Relaxed structures: amorphous Ta71Si16Pt13

A learned potential made each cell by melting and quenching, and DFT then relaxed it at 0 K.

A cell of the glass, with its volume free (Pt13Si16Ta70), relaxed in r2SCAN:
99
Lattice="11.9479 0 0 0 11.9479 0 0 0 11.9479" pbc="T T T"
Ta 6.614 6.428 0.047
Ta 2.071 11.831 0.028
Ta 8.467 2.279 0.062
Ta 3.143 2.67 0.14
Ta 8.229 11.534 0.124
Ta 10.401 7.519 0.158
Ta 5.739 1.341 0.417
Si 1.83 4.832 0.74
Ta 4.567 8.05 0.967
Ta 0.34 2.365 1.197
Si 10.118 10.038 1.355
Ta 5.823 10.745 1.396
Ta 7.772 8.678 1.531
Ta 4.288 5.303 1.556
Ta 11.381 5.392 1.694
Ta 1.492 7.237 1.779
Pt 8.741 6.252 2.02
Ta 7.028 4.167 2.079
Ta 10.024 0.589 2.218
Ta 0.516 11.178 2.321
Ta 3.128 10.129 2.351
Ta 4.642 2.85 2.528
Ta 2.583 1.249 2.571
Si 6.193 6.698 2.606
Ta 9.778 3.385 2.712
Ta 7.52 1.452 2.762
Ta 2.22 4.11 3.122
Ta 10.591 8.219 3.153
Ta 5.507 9.02 3.55
Ta 8.174 10.71 3.475
Ta 5.055 0.21 3.695
Si 11.778 1.404 3.869
Ta 3.353 7.183 3.855
Ta 1.207 9.038 4.099
Pt 10.038 5.64 4.26
Ta 0.619 6.071 4.335
Si 6.185 2.943 4.444
Ta 5.255 5.256 4.602
Ta 7.728 7.273 4.556
Ta 10.944 10.896 4.805
Ta 1.906 0.01 4.873
Pt 9.449 1.406 4.902
Pt 1.239 2.748 5.172
Ta 8.228 4.041 5.36
Si 2.721 5.031 5.488
Si 9.022 9.179 5.568
Ta 3.449 9.784 5.619
Ta 3.907 2.633 5.655
Ta 6.407 10.151 5.696
Pt 11.229 8.097 5.841
Ta 6.76 1.06 5.932
Si 4.354 0.073 6.074
Ta 10.787 3.903 6.386
Ta 2.044 7.561 6.484
Si 6.853 6.024 6.609
Ta 5.005 7.876 6.686
Ta 0.831 10.214 6.84
Ta 11.559 0.9 6.941
Ta 8.63 11.474 6.857
Si 0.093 6.079 7.137
Ta 9.43 6.479 7.133
Si 8.897 2.103 7.244
Ta 6.359 3.532 7.356
Ta 4.277 5.414 7.469
Ta 1.43 3.778 7.603
Ta 2.481 0.489 7.759
Si 4.95 1.443 7.835
Ta 7.554 8.55 7.766
Ta 10.196 9.776 7.886
Ta 5.437 10.783 8.23
Ta 2.79 9.45 8.646
Si 11.091 2.804 8.654
Ta 2.106 6.38 8.871
Ta 3.81 3.336 9.095
Ta 8.613 3.852 9.078
Ta 11.904 8.09 9.072
Ta 6.614 5.901 9.211
Ta 7.092 1.339 9.28
Si 7.961 10.767 9.275
Ta 11.105 5.35 9.378
Pt 0.374 10.987 9.428
Ta 9.835 0.668 9.482
Pt 4.861 7.856 9.506
Pt 8.977 7.071 9.795
Ta 1.053 1.587 9.969
Ta 3.975 0.768 10.134
Pt 1.415 4.198 10.441
Ta 9.836 9.694 10.636
Si 6.073 11.358 10.729
Ta 6.887 8.931 10.828
Ta 3.833 5.671 10.889
Ta 6.041 3.723 11.004
Pt 2.493 8.071 11.034
Pt 10.795 3.133 11.098
Si 0.637 6.548 11.239
Pt 4.064 10.184 11.239
Ta 8.892 4.949 11.633
Pt 11.187 0.152 11.726
Ta 0.468 9.473 11.869

A cell of the glass, with its volume free (Pt13Si16Ta72), relaxed in r2SCAN:
101
Lattice="12.0345 0 0 0 12.0345 0 0 0 12.0345" pbc="T T T"
Ta 1.983 10.183 0.473
Ta 6.696 5.07 0.689
Ta 11.35 11.541 0.675
Pt 2.568 2.877 0.758
Ta 9.793 4.479 0.944
Ta 1.382 6.966 0.904
Si 9.284 1.076 1.019
Ta 5.246 2.657 1.034
Ta 8.624 7.535 1.143
Pt 11.259 8.833 1.067
Ta 6.859 0.247 1.173
Pt 3.643 8.485 1.717
Ta 3.709 5.374 1.813
Ta 1.652 0.566 1.968
Ta 11.566 2.176 1.96
Ta 6.31 9.564 2.061
Ta 7.924 2.967 2.204
Ta 9.081 10.538 2.152
Ta 4.267 11.549 2.308
Ta 6.188 7.062 2.603
Ta 1.157 4.323 2.726
Ta 11.276 6.413 2.705
Ta 0.742 9.536 3.177
Ta 8.364 5.606 3.26
Ta 3.391 2.383 3.428
Ta 5.714 4.312 3.366
Si 10.093 8.525 3.375
Ta 9.269 0.967 3.644
Si 11.689 11.892 3.619
Ta 6.168 1.551 3.742
Ta 10.291 3.687 3.841
Ta 1.987 7.027 3.756
Si 4.442 6.464 4.218
Ta 4.392 9.423 4.213
Ta 7.037 11.092 4.198
Ta 7.702 8.501 4.514
Ta 2.198 11.664 4.523
Ta 0.67 2.332 4.876
Si 4.683 11.924 5.018
Ta 9.767 10.534 5.14
Ta 3.027 4.594 5.214
Ta 0.15 5.173 5.178
Ta 7.805 3.494 5.373
Si 2.117 9.115 5.42
Pt 9.67 6.004 5.481
Ta 11.693 8.086 5.46
Si 5.175 3.128 5.565
Ta 6.075 5.524 6.08
Ta 3.045 1.778 6.223
Ta 8.258 0.892 6.305
Si 10.772 0.768 6.356
Si 1.773 6.641 6.378
Ta 4.246 7.759 6.371
Ta 0.408 10.789 6.399
Ta 10.521 3.476 6.899
Pt 9.139 8.425 6.994
Ta 6.628 10.321 6.953
Ta 3.505 10.716 7.012
Ta 5.628 1.079 7.17
Si 6.744 7.731 7.264
Ta 1.333 4.087 7.499
Ta 8.507 5.777 7.786
Ta 11.523 6.384 7.755
Ta 0.875 1.012 7.94
Ta 4.554 3.709 7.985
Ta 9.479 10.933 8.032
Ta 1.794 8.601 8.072
Si 11.299 9.042 8.055
Ta 7.44 3.213 8.352
Ta 3.302 6.021 8.36
Si 7.537 0.418 8.708
Pt 3.541 0.993 8.899
Ta 9.855 1.623 8.851
Ta 4.787 8.728 8.954
Si 5.205 11.225 9.092
Ta 6.004 6.034 9.291
Si 0.054 2.879 9.445
Ta 7.612 8.705 9.546
Pt 9.977 7.548 9.604
Ta 10.257 4.649 9.701
Ta 11.756 11.119 9.684
Ta 2.587 10.645 9.812
Ta 2.58 3.119 9.945
Pt 1.171 5.98 9.994
Si 5.63 3.542 10.437
Pt 6.041 1.07 10.495
Ta 0.321 8.58 10.592
Pt 8.174 5.914 10.782
Ta 8.874 11.873 10.818
Ta 3.003 7.946 10.912
Ta 3.856 5.266 11.078
Si 9.976 9.581 11.147
Ta 1.073 1.055 11.16
Ta 8.009 2.81 11.266
Pt 10.635 2.233 11.417
Ta 4.937 10.153 11.559
Ta 3.773 0.522 11.73
Ta 0.507 4.188 11.794
Pt 10.968 6.44 11.819
Ta 5.707 7.555 11.871
Pt 7.643 9.807 11.875

A cell of the glass, with its volume free (Pt13Si16Ta70), relaxed in r2SCAN:
99
Lattice="11.9399 0 0 0 11.9399 0 0 0 11.9399" pbc="T T T"
Si 3.353 2.403 0.233
Si 5.342 8.711 0.323
Si 10.348 7.776 0.358
Ta 7.663 7.281 0.48
Pt 9.358 9.908 0.454
Ta 7.483 4.331 0.628
Ta 2.361 11.867 0.628
Ta 10.205 2.328 0.752
Ta 10.214 5.418 1.384
Pt 7.683 0.088 1.508
Ta 0.653 7.397 1.547
Ta 5.604 1.861 1.622
Ta 1.017 3.949 1.714
Ta 4.366 4.344 1.68
Ta 2.84 9.205 1.83
Ta 4.918 11.031 1.807
Pt 0.526 1.234 2.127
Ta 0.121 10.231 2.155
Pt 2.744 6.263 2.338
Ta 7.336 9.339 2.313
Ta 5.136 7.427 2.387
Ta 10.017 0.133 2.7
Ta 3.119 1.979 2.922
Ta 7.431 5.737 2.852
Ta 9.979 7.986 2.865
Ta 10.133 3.324 3.263
Pt 7.779 2.144 3.393
Ta 0.243 5.741 3.897
Ta 2.677 11.282 3.851
Ta 5.489 3.33 4.039
Si 9.635 5.703 4.034
Si 5.006 0.577 4.186
Ta 7.355 11.371 4.212
Ta 2.991 4.547 4.345
Ta 0.534 8.741 4.287
Ta 4.988 9.484 4.291
Ta 0.775 2.643 4.448
Si 3.012 7.463 4.401
Ta 5.449 6.248 4.748
Ta 7.783 7.977 4.746
Ta 9.874 10.056 4.826
Ta 0.288 11.724 4.989
Ta 9.825 1.295 5.207
Ta 7.921 4.284 5.451
Ta 10.401 7.311 5.807
Ta 3.375 1.861 5.875
Ta 10.896 4.186 5.924
Ta 6.781 1.7 6.04
Ta 2.597 9.442 6.01
Ta 1.135 6.897 6.409
Pt 1.749 4.24 6.593
Pt 6.125 8.815 6.562
Ta 4.828 4.183 6.679
Ta 5.092 11.481 6.714
Ta 8.251 11.271 6.801
Ta 3.869 7.005 6.955
Ta 11.643 9.475 7.17
Pt 2.164 11.6 7.239
Ta 0.553 1.845 7.339
Ta 6.551 6.296 7.328
Si 10.739 0 7.353
Ta 9.363 2.348 7.597
Ta 9.177 5.363 7.797
Ta 8.75 8.284 7.851
Si 5.07 1.959 8.027
Pt 7.044 3.608 8.146
Si 11.24 7.114 8.344
Pt 4.059 9.678 8.291
Pt 6.74 10.253 8.728
Ta 2.891 3.274 8.827
Ta 11.751 4.326 8.776
Pt 2.111 5.937 8.853
Ta 1.774 8.583 8.999
Si 4.493 5.5 9.23
Ta 7.199 0.963 9.301
Ta 9.437 10.912 9.303
Ta 3.362 0.658 9.441
Ta 0.738 11.326 9.521
Ta 10.766 1.528 9.744
Ta 5.618 8.032 9.675
Ta 7.194 5.699 9.942
Ta 11.056 8.989 10.12
Ta 8.881 3.471 10.271
Si 8.311 8.53 10.304
Ta 9.781 6.179 10.367
Ta 5.35 3.223 10.56
Ta 1.178 2.079 10.914
Ta 0.402 6.647 10.888
Ta 3.786 10.157 10.856
Si 11.466 4.133 11.317
Ta 2.442 4.663 11.344
Ta 6.864 10.536 11.345
Si 8.996 0.336 11.382
Si 5.068 0.533 11.37
Ta 3.024 7.445 11.443
Pt 5.198 5.923 11.641
Si 1.32 9.537 11.595
Si 7.366 1.939 11.741
Ta 11.435 11.661 11.888

A cell of the glass, with its volume free (Pt13Si16Ta72), relaxed in r2SCAN:
101
Lattice="12.036 0 0 0 12.036 0 0 0 12.036" pbc="T T T"
Ta 0.295 2.611 0.059
Pt 7.582 0.196 0.18
Ta 1.981 5.678 0.231
Si 4.993 9.315 0.346
Pt 4.057 3.869 0.48
Pt 10.307 6.262 0.598
Ta 2.662 1.377 0.709
Ta 4.838 6.705 0.784
Ta 0.046 11.869 0.833
Si 6.347 4.684 0.862
Ta 7.513 9.766 0.952
Ta 10.404 8.942 1.164
Si 9.52 11.297 1.418
Ta 5.022 11.594 1.406
Ta 9.973 1.755 1.564
Ta 7.629 7.075 1.572
Ta 3.22 8.727 1.92
Si 0.743 9.525 1.955
Ta 5.873 2.275 2.094
Ta 8.438 4.245 2.257
Ta 0.514 6.921 2.327
Ta 11.282 4.288 2.388
Ta 1.958 4.01 2.604
Si 2.981 6.325 2.703
Ta 2.452 11.26 2.727
Ta 0.567 1.56 2.939
Ta 5.898 9.331 3.008
Ta 7.851 0.474 3.122
Pt 9.845 6.841 3.19
Pt 3.374 1.837 3.317
Ta 4.977 4.655 3.26
Ta 11.224 11.26 3.523
Ta 8.838 9.505 3.669
Ta 5.158 0.178 4.128
Si 11.381 8.439 4.164
Ta 10.079 2.325 4.258
Ta 7.299 6.361 4.253
Ta 4.627 7.415 4.274
Ta 1.911 8.465 4.376
Ta 7.141 3.363 4.634
Si 9.41 4.855 4.685
Ta 11.915 5.611 4.887
Ta 1.184 3.006 5.109
Pt 6.973 10.67 5.148
Ta 2.642 5.565 5.235
Ta 2.078 11.986 5.343
Ta 9.249 11.971 5.602
Ta 4.131 2.736 5.74
Ta 4.318 9.84 5.685
Ta 9.607 7.503 5.902
Ta 5.355 5.413 6.049
Ta 11.517 10.215 6.089
Ta 6.739 1.295 6.306
Ta 11.728 1.059 6.351
Ta 6.619 8.094 6.37
Si 4.32 0.221 6.616
Pt 10.687 3.755 6.565
Si 1.939 9.708 6.705
Ta 0.546 7.459 6.777
Ta 8.085 5.496 6.911
Pt 8.746 9.802 7.104
Ta 3.43 7.531 7.343
Ta 1.193 4.459 7.469
Pt 9.179 1.721 7.618
Pt 6.577 3.526 7.647
Ta 2.251 1.562 7.807
Ta 6.476 11.069 7.809
Si 10.653 8.739 8.042
Ta 3.857 4.368 8.155
Ta 10.681 5.906 8.2
Ta 10.489 11.564 8.466
Ta 4.923 1.555 8.639
Si 5.422 8.885 8.618
Ta 3.426 10.708 8.569
Ta 5.882 6.305 8.831
Ta 8.342 7.687 8.81
Ta 11.665 2.644 8.978
Ta 1.01 9.387 9.126
Ta 8.898 3.774 9.33
Ta 1.668 6.42 9.396
Ta 7.46 1.102 9.525
Ta 0.839 0.358 10.14
Ta 2.365 3.283 10.242
Ta 8.615 10.365 10.159
Si 3.338 0.563 10.338
Ta 5.856 3.873 10.254
Ta 10.956 7.8 10.36
Ta 3.597 8.232 10.421
Si 3.886 5.553 10.535
Ta 5.54 10.997 10.497
Ta 11.744 4.977 10.602
Ta 10.065 1.017 10.835
Pt 6.446 8.237 10.824
Si 11.244 10.45 10.846
Ta 8.088 5.577 11.103
Pt 5.243 1.56 11.493
Si 8.72 8.073 11.455
Ta 2.458 10.496 11.73
Pt 1.081 8.158 11.84
Ta 7.762 2.76 11.858
Si 9.999 3.82 11.983

A cell of the glass, with its volume free (Pt13Si16Ta70), relaxed in r2SCAN:
99
Lattice="11.9246 0 0 0 11.9246 0 0 0 11.9246" pbc="T T T"
Ta 10.445 7.582 0.046
Ta 7.801 0.838 0.139
Ta 4.832 8.097 0.36
Si 0.895 6.662 0.505
Ta 6.215 10.566 0.492
Si 0.946 11.456 0.588
Ta 4.418 3.607 0.717
Si 7.106 3.365 0.811
Ta 8.991 5.278 0.848
Pt 9.101 9.964 0.968
Ta 10.4 0.182 1.205
Ta 3.448 10.709 1.279
Ta 2.595 1.575 1.399
Ta 11.792 2.414 1.515
Ta 0.019 9.311 1.627
Ta 1.801 4.411 1.818
Ta 5.515 1.311 1.854
Si 7.193 8.875 2.072
Ta 4.33 5.811 2.246
Pt 6.873 6.412 2.273
Ta 2.438 7.734 2.333
Ta 9.044 2.622 2.427
Pt 11.785 6.572 2.644
Ta 9.44 7.8 2.778
Ta 8.041 11.898 2.913
Si 5.501 10.958 3.051
Ta 0.838 11.506 3.192
Ta 6.754 3.842 3.359
Si 9.12 5.184 3.366
Ta 11.469 4.137 3.552
Ta 5.213 8.366 3.592
Pt 10.229 10.399 3.586
Ta 3.985 3.32 3.732
Si 1.476 2.38 3.752
Si 2.881 9.805 3.808
Ta 3.39 0.439 3.87
Ta 10.806 1.382 4.204
Ta 1.899 5.582 4.411
Ta 0.521 8.572 4.525
Ta 5.927 1.171 4.589
Pt 4.996 5.73 4.758
Ta 7.719 6.556 4.903
Si 8.294 1.836 4.959
Si 9.663 8.725 5.248
Ta 10.745 6.369 5.35
Si 7.116 9.033 5.41
Ta 9.587 3.886 5.595
Ta 3.321 7.875 5.552
Ta 5.015 10.559 5.599
Ta 8.488 11.247 5.682
Si 11.349 11.001 5.751
Pt 1.077 1.007 5.89
Ta 3.621 1.915 6.214
Ta 6.411 3.799 6.154
Ta 2.108 10.407 6.212
Ta 0.617 3.762 6.258
Ta 5.758 7.266 6.837
Ta 3.627 4.739 6.937
Ta 10.104 1.354 6.969
Ta 1.339 6.779 6.955
Si 8.378 5.499 7.145
Ta 6.944 1.091 7.293
Ta 11.465 8.739 7.345
Ta 8.522 7.981 7.473
Si 4.265 9.166 7.716
Ta 6.707 10.142 7.866
Ta 10.866 5.784 8.082
Ta 9.771 10.659 8.132
Ta 4.091 11.798 8.101
Si 4.976 2.621 8.28
Pt 8.551 3.378 8.253
Ta 0.399 11.919 8.309
Ta 2.291 2.192 8.633
Ta 6.186 5.179 8.613
Pt 1.531 4.82 8.831
Ta 1.965 9.38 8.786
Ta 11.207 3.16 8.933
Ta 3.743 6.938 9.239
Si 10.074 8.138 9.467
Ta 9.261 0.893 9.644
Ta 6.455 7.87 9.648
Pt 6.498 0.128 9.731
Ta 0.657 7.215 9.842
Pt 4.052 4.151 9.899
Ta 8.807 5.696 9.957
Ta 6.829 2.958 10.223
Ta 4.491 9.957 10.237
Ta 8.197 10.086 10.353
Ta 2.27 11.759 10.404
Ta 11.393 10.159 10.557
Ta 11.866 1.298 10.809
Ta 4.516 1.181 11.061
Ta 1.903 3.232 11.168
Ta 11.451 4.802 11.208
Ta 6.059 5.556 11.432
Ta 2.071 8.892 11.525
Pt 9.682 2.814 11.593
Pt 3.053 6.04 11.694
Pt 7.728 7.69 11.917

A cell of the glass, with its volume free (Pt13Si16Ta72), relaxed in r2SCAN:
101
Lattice="12.0249 0 0 0 12.0249 0 0 0 12.0249" pbc="T T T"
Ta 0.984 4.744 0.308
Si 0.864 11.596 0.315
Ta 6.6 0.369 0.489
Ta 3.976 8.678 0.459
Ta 3.393 0.011 0.886
Ta 10.015 4.269 1.001
Ta 11.554 9.447 0.954
Ta 9.743 11.543 1.015
Ta 1.438 7.5 1.146
Ta 2.641 2.782 1.276
Si 7.845 9.709 1.3
Ta 5.549 3.981 1.372
Ta 3.583 5.841 1.363
Si 10.411 1.863 1.646
Ta 6.311 7.352 1.925
Ta 7.945 2.317 2.022
Si 7.866 5.089 2.096
Ta 9.544 7.519 2.327
Ta 1.904 10.089 2.328
Si 11.665 5.909 2.387
Ta 5.194 10.085 2.502
Ta 0.596 0.609 2.647
Ta 5.345 1.261 2.799
Ta 0.044 3.363 2.754
Pt 7.747 11.652 2.946
Si 3.308 7.915 3.024
Si 3.963 3.591 3.419
Si 3.426 11.794 3.511
Ta 1.82 5.2 3.71
Ta 10.92 10.457 3.657
Pt 4.837 5.902 3.79
Ta 7.785 9.207 3.802
Ta 0.71 7.987 3.928
Ta 9.97 1.078 4.006
Si 2.088 2.302 4.014
Ta 9.365 3.884 3.985
Ta 6.505 3.847 4.084
Ta 7.773 6.498 4.361
Si 5.496 8.213 4.504
Pt 7.343 1.495 4.819
Pt 10.899 6.014 4.779
Ta 3.108 9.623 4.986
Ta 5.752 10.972 5.139
Ta 1.561 11.944 5.243
Ta 10.015 8.617 5.33
Ta 4.231 1.266 5.528
Ta 0.061 2.822 5.597
Ta 3.21 6.846 5.662
Si 0.528 9.614 5.906
Ta 8.568 11.174 5.876
Ta 2.84 3.525 6.233
Ta 11.114 11.815 6.201
Si 9.647 2.044 6.532
Pt 1.038 5.559 6.458
Ta 5.954 5.94 6.456
Ta 7.325 8.694 6.458
Ta 7.773 3.886 6.579
Si 5.321 3.282 6.661
Ta 8.941 6.59 6.873
Pt 4.724 8.716 6.901
Ta 11.595 7.571 7.31
Ta 6.754 1.136 7.371
Pt 1.714 1.302 7.476
Ta 10.539 4.47 7.491
Ta 3.491 11.023 7.928
Ta 2.142 8.189 8.092
Pt 6.372 10.633 8.091
Si 2.752 5.335 8.218
Ta 9.646 9.547 8.277
Ta 0.673 10.663 8.313
Pt 9.458 0.23 8.428
Ta 4.212 1.57 8.482
Pt 4.737 6.508 8.595
Ta 11.5 1.901 8.785
Ta 8.534 2.752 8.9
Ta 7.715 5.376 9.104
Ta 5.405 3.888 9.154
Ta 0.439 5.72 9.318
Ta 7.351 8.115 9.261
Pt 9.857 6.888 9.427
Ta 4.559 8.831 9.613
Ta 1.873 3.351 9.79
Si 6.578 1.459 10.053
Ta 11.982 8.502 10.073
Ta 2.026 0.63 10.176
Ta 7.919 11.061 10.324
Ta 10.359 4.22 10.376
Ta 4.847 11.333 10.546
Ta 11.094 11.292 10.526
Ta 2.606 6.817 10.681
Ta 2.171 9.938 10.734
Ta 9.264 1.554 11.248
Si 3.727 4.321 11.327
Ta 5.482 6.313 11.253
Ta 9.415 8.962 11.282
Pt 4.538 2.009 11.351
Ta 7.355 3.662 11.385
Pt 6.451 9.014 11.591
Ta 0.07 2.057 11.798
Ta 8.183 6.39 11.764
Ta 11.008 6.638 11.906
